Relaxed surfaces of SiBe2S2Br4 (Ibam)

Miller indices refer to the conventional cell with roughly a = 31.4 Å, b = 5.8 Å, c = 5.5 Å. A slab's termination, or an adsorbate's site, needn't be the most stable one. Unless it was free, the lattice is the bulk crystal's, which may come from another functional.

A (100) slab (4 Be, 8 Br, 4 S and 2 Si atoms), relaxed in r2SCAN with the first 6 atoms held:
18
Lattice="5.5512 0 0 0 5.7574 0 0 0 26.8195" pbc="T T F"
Br 0 1.678 12.091
Br 2.776 4.08 12.091
Be 1.388 2.879 13.29
Be 4.163 2.879 13.29
Br 2.776 1.681 14.492
Br 0 4.077 14.492
S 0 1.142 6.936
S 2.776 4.615 6.936
Si 1.388 0 8.085
Si 4.163 0 8.085
S 2.776 1.15 9.229
S 0 4.608 9.229
Br 0 1.198 17.47
Br 2.776 4.559 17.47
Be 1.388 0 18.672
Be 4.163 0 18.672
Br 2.776 1.194 19.877
Br 0 4.564 19.877

A (100) slab (4 Be, 8 Br, 4 S and 2 Si atoms), relaxed in r2SCAN:
18
Lattice="5.5512 0 0 0 5.7574 0 0 0 26.7002" pbc="T T F"
Br 0 1.198 6.95
Br 2.776 4.56 6.95
Be 1.388 0 8.152
Be 4.163 0 8.152
Br 2.776 1.201 9.351
Br 0 4.556 9.351
S 0 1.727 12.208
S 2.776 4.03 12.208
Si 1.388 2.879 13.35
Si 4.163 2.879 13.35
S 2.776 1.727 14.492
S 0 4.03 14.492
Br 0 1.201 17.349
Br 2.776 4.556 17.349
Be 1.388 0 18.548
Be 4.163 0 18.548
Br 2.776 1.198 19.75
Br 0 4.56 19.75

A (310) slab (12 Be, 24 Br, 12 S and 6 Si atoms), relaxed in r2SCAN:
54
Lattice="5.5512 0 0 2.7756 17.9857 0 0 0 27.3173" pbc="T T F"
Br 2.776 12.485 6.923
Br 5.551 6.373 6.991
S 2.776 0.396 7.081
Br 5.551 10.405 8.097
Br 2.776 4.297 8.169
S 2.776 16.417 8.22
Be 1.388 5.93 8.627
Be 4.164 5.93 8.627
Be 4.162 12.036 8.557
Be 6.94 12.036 8.557
Si 4.165 17.979 8.65
Si 6.938 17.979 8.65
Br 5.551 13.673 9.011
S 5.551 1.561 9.062
Br 2.776 7.569 9.068
Br 2.776 11.579 10.193
S 5.551 17.565 10.22
Br 5.551 5.481 10.265
Br 5.551 9.2 12.042
Br 2.776 15.288 12.025
S 2.776 3.214 12.1
S 5.551 1.21 13.2
Br 2.776 7.085 13.178
Br 5.551 13.179 13.163
Si 1.389 2.765 13.659
Si 4.162 2.765 13.659
Be 1.388 8.71 13.666
Be 4.164 8.71 13.666
Be 4.163 14.805 13.651
Be 6.939 14.805 13.651
S 5.551 4.319 14.118
Br 5.551 16.43 14.139
Br 2.776 10.336 14.154
S 2.776 2.315 15.217
Br 5.551 8.226 15.293
Br 2.776 14.315 15.276
Br 5.551 0.048 17.053
S 2.776 5.95 17.097
Br 5.551 11.936 17.124
Br 5.551 15.946 18.249
S 5.551 3.968 18.256
Br 2.776 9.842 18.306
Si 1.389 5.536 18.667
Si 4.162 5.536 18.667
Be 4.163 17.585 18.69
Be 6.939 17.585 18.69
Be 4.165 11.478 18.76
Be 6.938 11.478 18.76
Br 2.776 1.232 19.148
S 5.551 7.098 19.097
Br 2.776 13.11 19.221
S 2.776 5.133 20.236
Br 2.776 17.142 20.326
Br 5.551 11.03 20.394

A (510) slab (12 Be, 24 Br, 12 S and 6 Si atoms), relaxed in r2SCAN:
54
Lattice="5.5512 0 0 2.7756 21.3559 0 0 0 28.5502" pbc="T T F"
Br 2.776 19.378 6.945
S 5.551 13.571 8.471
Br 5.551 17.63 8.575
Be 4.163 19.326 8.638
Be 6.939 19.326 8.638
Br 5.551 21.021 8.683
Br 2.776 7.869 9.713
S 2.776 11.954 10.068
Si 4.164 13.575 10.091
Si 6.939 13.575 10.091
S 2.776 15.196 10.094
Br 2.776 19.272 10.336
Br 5.551 1.964 11.133
Br 5.551 6.116 11.333
Be 1.39 7.809 11.407
Be 4.161 7.809 11.407
Br 5.551 9.506 11.475
S 5.551 13.57 11.713
S 5.551 17.554 12.656
Br 2.776 0.197 12.761
Be 1.387 1.892 12.828
Be 4.164 1.892 12.828
Br 2.776 3.588 12.893
Br 2.776 7.74 13.103
Br 2.776 11.769 14.027
S 2.776 15.856 14.186
Si 4.163 17.476 14.275
Si 6.939 17.476 14.275
S 2.776 19.095 14.364
Br 5.551 1.826 14.523
Br 5.551 5.855 15.447
Br 5.551 10.007 15.658
Be 4.163 11.703 15.722
Be 6.939 11.703 15.722
Br 5.551 13.398 15.789
S 5.551 17.397 15.894
S 2.776 0.025 16.837
Br 2.776 4.089 17.075
Be 1.386 5.786 17.143
Be 4.165 5.786 17.143
Br 2.776 7.479 17.218
Br 2.776 11.631 17.417
Br 2.776 15.679 18.214
Si 1.388 0.021 18.46
Si 4.163 0.021 18.46
S 5.551 1.641 18.482
S 2.776 19.755 18.456
Br 5.551 5.726 18.838
Br 5.551 13.93 19.867
Be 4.163 15.625 19.912
Be 6.939 15.625 19.912
Br 5.551 17.321 19.976
S 2.776 0.024 20.079
Br 2.776 15.573 21.605

A (710) slab (12 Be, 24 Br, 12 S and 6 Si atoms), relaxed in r2SCAN:
54
Lattice="5.5512 0 0 2.7756 25.5922 0 0 0 26.8293" pbc="T T F"
Br 2.776 10.832 6.981
Br 5.551 12.719 8.45
S 5.551 21.183 8.436
Be 1.388 11.037 8.663
Be 4.163 11.037 8.663
Br 5.551 9.352 8.861
Br 5.551 5.223 9.344
S 2.776 22.819 10.026
S 2.776 19.578 10.068
Si 4.164 21.198 10.055
Si 6.938 21.198 10.055
Br 2.776 11.236 10.349
Br 2.776 15.359 10.479
Br 2.776 7.103 10.838
Be 1.388 5.417 11.027
Be 4.164 5.417 11.027
Br 2.776 3.729 11.201
S 5.551 21.213 11.676
Br 5.551 17.259 11.934
S 5.551 25.165 11.852
Be 4.163 15.578 12.161
Be 6.94 15.578 12.161
Br 5.551 13.896 12.39
Br 5.551 5.616 12.713
S 5.551 1.553 12.95
Br 5.551 9.788 12.986
Si 1.387 0 13.415
Si 4.164 0 13.415
Br 2.776 15.804 13.843
S 2.776 24.039 13.879
Br 2.776 19.976 14.116
Br 2.776 11.696 14.44
Be 1.387 10.014 14.669
Be 4.164 10.014 14.669
Br 2.776 8.333 14.895
S 2.776 0.427 14.977
S 2.776 4.379 15.153
Br 5.551 21.864 15.628
Be 4.163 20.175 15.802
Be 6.939 20.175 15.802
Br 5.551 18.489 15.992
Br 5.551 10.234 16.351
Br 5.551 14.356 16.481
S 5.551 2.774 16.804
Si 1.389 4.394 16.774
Si 4.163 4.394 16.774
S 5.551 6.015 16.761
Br 2.776 20.37 17.485
Br 2.776 16.24 17.968
Be 4.164 14.555 18.167
Be 6.939 14.555 18.167
S 2.776 4.409 18.394
Br 2.776 12.873 18.38
Br 5.551 14.761 19.849
